Relaxed structures from a DFT study of the reaction Si (adatom) + Al (top layer) → Si (top layer) + Al (adatom) (an adatom's exchange into the top layer) on clean AlN(11-20)

They can include metastable forms and reference structures, such as a clean host or a free molecule. Learned potentials proposed many of the starting structures, and made any amorphous part.

A slab (Al40H16N40Si), relaxed in r2SCAN+rVV10 with the first 32 atoms held:
97
Lattice="10.7519 0 0 0 9.9456 0 0 0 22.5" pbc="T T F"
H 3.729 1.994 6
H 9.105 1.994 6
H 1.647 4.48 6
H 7.022 4.48 6
H 3.729 6.966 6
H 9.105 6.966 6
H 1.647 9.453 6
H 7.022 9.453 6
H 1.376 2.213 6.469
H 6.752 2.213 6.469
H 4 4.699 6.469
H 9.376 4.699 6.469
H 1.376 7.186 6.469
H 6.752 7.186 6.469
H 4 9.672 6.469
H 9.376 9.672 6.469
Al 0.896 0 7.3
Al 6.272 0 7.3
N 0.896 1.898 7.3
N 6.272 1.898 7.3
Al 4.48 2.486 7.3
Al 9.856 2.486 7.3
N 4.48 4.385 7.3
N 9.856 4.385 7.3
Al 0.896 4.973 7.3
Al 6.272 4.973 7.3
N 0.896 6.871 7.3
N 6.272 6.871 7.3
Al 4.48 7.459 7.3
Al 9.856 7.459 7.3
N 4.48 9.357 7.3
N 9.856 9.357 7.3
Al 8.931 0.022 8.84
Al 1.819 2.51 8.838
Al 7.19 2.505 8.846
Al 3.563 4.995 8.848
Al 8.931 4.994 8.842
Al 1.82 7.481 8.846
Al 7.185 7.486 8.85
Al 3.565 0.023 8.851
N 3.598 1.911 8.863
N 8.978 1.91 8.873
N 1.778 4.399 8.861
N 7.152 4.396 8.861
N 3.599 6.884 8.867
N 8.971 6.884 8.865
N 1.781 9.368 8.862
N 7.149 9.374 8.871
Al 0.904 0.017 10.391
Al 6.249 0.014 10.425
N 0.91 1.912 10.376
N 6.282 1.913 10.383
Al 4.483 2.499 10.405
Al 9.878 2.515 10.407
N 4.46 4.403 10.399
N 9.844 4.41 10.388
Al 0.886 4.997 10.388
Al 6.257 4.989 10.394
N 0.914 6.894 10.399
N 6.28 6.888 10.392
Al 4.484 7.479 10.408
Al 9.868 7.455 10.395
N 4.454 9.376 10.404
N 9.86 9.361 10.392
Al 8.917 0.011 11.901
N 7.164 4.384 11.95
Al 3.607 0.007 12.035
N 3.547 1.902 11.966
N 8.988 1.915 11.98
Al 1.774 2.517 11.964
Al 7.166 2.488 11.981
N 1.786 4.403 11.951
Al 8.941 4.94 11.99
Al 3.57 4.988 12.003
N 3.58 6.886 11.984
N 8.96 6.86 11.975
Al 1.798 7.452 12.016
Al 7.168 7.466 11.997
N 1.784 9.358 11.989
N 7.168 9.357 11.958
Al 0.744 0.151 13.297
Al 4.623 2.591 13.309
Al 0.713 5.033 13.31
Al 6.105 5.054 13.323
Al 4.656 7.583 13.344
Al 9.976 7.56 13.33
N 0.775 1.927 13.406
N 6.25 1.901 13.434
N 9.866 4.22 13.438
Si 9.865 2.487 13.542
N 4.458 4.361 13.49
N 0.837 6.817 13.487
N 6.274 6.82 13.476
N 4.529 9.349 13.509
N 9.817 9.373 13.534
Al 6.248 0.075 13.564
Al 8.615 0.565 14.689
